Relaxed point defects in K3SbO (P-1)

Each is one defect in a periodic cell, named by the atoms that it adds and removes. Nearby atoms may have rearranged, and its site needn't be the most stable one. Unless it was free, the lattice is the bulk crystal's, which may come from another functional.

One interstitial H atom (HK36O12Sb12, charge -1), relaxed in r2SCAN+rVV10:
61
Lattice="-5.8991 -10.1888 -0.2616 -11.8057 0.0667 -0.2112 -0.1846 -0.1453 -14.8187" pbc="T T T"
Sb -7.63 -2.783 -14.899
Sb -1.791 -2.761 -14.773
O -16.015 -9.167 -14.352
K -13.238 -9.457 -14.136
K -7.279 -9.504 -14.107
O -10.083 -9.298 -14.11
O -5.947 -6.849 -14.035
O -11.474 -6.733 -13.996
H -14.803 -6.334 -13.923
K -10.753 -4.199 -13.797
K -4.802 -4.44 -13.703
O -12.387 -1.949 -13.66
O -6.455 -2.017 -13.568
K -4.429 -1.087 -12.252
K -10.476 -0.793 -12.308
K -16.21 -7.64 -12.06
K -13.148 -6.08 -12.07
K -7.423 -6.187 -12.022
K -10.437 -7.938 -11.74
K -13.277 -2.509 -11.168
K -7.385 -2.519 -11.082
Sb -10.333 -4.407 -10.164
Sb -13.363 -9.321 -10.12
Sb -7.434 -9.348 -10.056
Sb -4.474 -4.393 -9.99
K -10.397 -1.025 -8.796
K -13.365 -5.809 -8.729
K -4.489 -1.011 -8.698
K -7.458 -5.841 -8.635
K -16.321 -7.808 -8.543
K -10.406 -7.837 -8.215
K -7.463 -2.361 -7.07
K -1.645 -2.426 -6.915
K -10.469 -4.36 -6.576
K -13.458 -9.174 -6.521
K -7.475 -9.21 -6.445
K -4.594 -4.447 -6.418
Sb -10.422 -0.902 -5.222
Sb -13.481 -5.786 -5.119
Sb -4.52 -0.908 -5.106
Sb -7.625 -5.819 -5.047
K -10.626 -7.727 -4.137
K -4.718 -7.777 -4.039
K -7.392 -2.381 -3.535
K -1.487 -2.413 -3.405
K -10.528 -4.175 -3.196
K -4.473 -4.195 -3.057
K -7.703 -9.287 -2.954
K -13.57 -9.188 -2.918
O -5.761 -8.368 -1.592
O -11.525 -8.263 -1.602
K -7.157 -5.962 -1.453
O -12.069 -3.441 -1.258
K -13.091 -5.965 -1.244
O -6.096 -3.462 -1.211
O -7.814 -1.076 -1.15
K -10.669 -0.709 -1.243
O -1.914 -1.079 -1.076
K -4.754 -0.793 -1.106
Sb -10.166 -7.591 -0.39
Sb -4.433 -7.528 -0.402

One interstitial H atom (HK72O24Sb24, charge +1), relaxed in r2SCAN+rVV10:
121
Lattice="11.802 10.1555 0.3672 -11.8095 10.2888 -0.0552 0.1884 -10.0768 14.6627" pbc="T T T"
Sb -7.473 7.609 0.024
Sb -1.557 7.568 0.152
Sb 4.347 7.535 0.264
Sb -1.551 17.795 0.306
K -1.206 0.788 1.079
O 1.897 1.065 1.08
O 0.213 3.481 1.108
K -7.106 11.041 1.095
O -4 11.328 1.129
K -4.713 6.038 1.234
K -1.2 11.001 1.187
O 1.893 11.305 1.212
O -5.686 13.747 1.184
K 1.209 5.993 1.331
K 4.7 10.972 1.296
O 7.802 11.269 1.322
O 0.197 13.717 1.285
K 7.119 5.966 1.441
O -6.293 8.357 1.362
O 6.106 13.682 1.388
O -0.368 8.305 1.49
K 1.204 16.218 1.508
O 5.543 8.276 1.594
O -0.372 18.527 1.656
K -4.278 9.326 2.713
K -10.185 9.388 2.667
K 1.664 9.296 2.785
K 7.553 9.277 2.927
K -1.373 4.155 3.05
K 4.548 4.118 3.182
K -1.365 14.366 3.243
K -4.42 2.438 3.335
K 4.533 14.335 3.341
K 1.492 2.423 3.443
K -4.413 12.655 3.499
K 1.482 12.616 3.593
K -7.166 7.819 3.883
K -1.254 7.782 3.992
K 4.665 7.742 4.088
K 10.549 7.713 4.224
Sb -10.149 5.908 4.747
Sb -4.24 5.895 4.857
Sb -1.372 0.948 5.027
Sb 1.669 5.872 4.967
Sb 4.533 0.911 5.136
Sb 7.55 5.82 5.078
Sb -1.341 11.14 5.255
Sb 4.508 11.111 5.308
K 1.587 -0.986 6.199
K -4.348 9.281 6.233
K -7.241 4.51 6.315
K 1.623 9.231 6.274
K -1.341 4.447 6.402
K 7.527 9.227 6.435
K 4.557 4.398 6.523
K -1.358 14.694 6.589
K -4.266 2.457 6.789
K 1.602 2.368 6.907
K 7.489 2.374 7.002
K 1.618 12.719 7.047
K -1.416 -2.252 7.891
K -7.33 8.006 7.933
K -1.536 7.909 7.973
K 4.589 7.877 8.03
K 1.532 -4.298 8.404
K -7.206 1.184 8.48
K 1.531 5.826 8.528
K -4.405 5.916 8.454
K -1.392 1.132 8.632
K 4.498 1.088 8.742
K 7.451 5.864 8.684
K -1.498 11.394 8.819
Sb -4.348 -0.767 9.682
Sb 1.568 -0.794 9.783
Sb 1.558 9.437 9.792
Sb -4.324 9.455 9.845
Sb -7.391 4.51 9.927
Sb -1.459 4.549 10.023
Sb 4.41 4.504 10.133
Sb 10.331 4.431 10.255
K -10.384 2.7 10.777
K -4.439 2.626 10.874
K 1.43 2.56 10.969
K 7.302 2.554 11.069
K -1.294 -2.253 11.371
H 2.206 9.356 11.42
K 4.602 -2.291 11.481
K -1.344 7.963 11.533
K 4.688 7.882 11.625
K -4.295 -4.002 11.688
K 1.565 -3.975 11.749
K -4.378 6.235 11.796
K 1.56 6.151 11.93
K -7.313 1.115 12.056
K -1.467 1.053 12.156
K 4.425 1.02 12.272
K 10.225 1.069 12.463
O 0.572 -8.205 13.314
O -5.333 2.091 13.383
K -1.001 -5.85 13.49
O 0.54 2.064 13.48
K -6.925 4.396 13.545
O -5.931 -3.32 13.577
O -7.643 -0.914 13.596
O 6.456 2.025 13.584
K -1.033 4.374 13.647
O -0.024 -3.352 13.691
K -4.509 -0.608 13.683
O 5.876 -3.389 13.8
O -1.714 -0.937 13.753
K 1.38 -0.639 13.776
K 4.87 4.328 13.755
O -0.009 6.895 13.835
O 4.185 -0.973 13.864
K 7.275 -0.683 13.897
O -1.699 9.294 13.911
K 1.364 9.574 14.078
Sb 1.749 -7.452 14.66
Sb -4.15 2.824 14.728
Sb 1.729 2.801 14.817
Sb 7.639 2.765 14.927
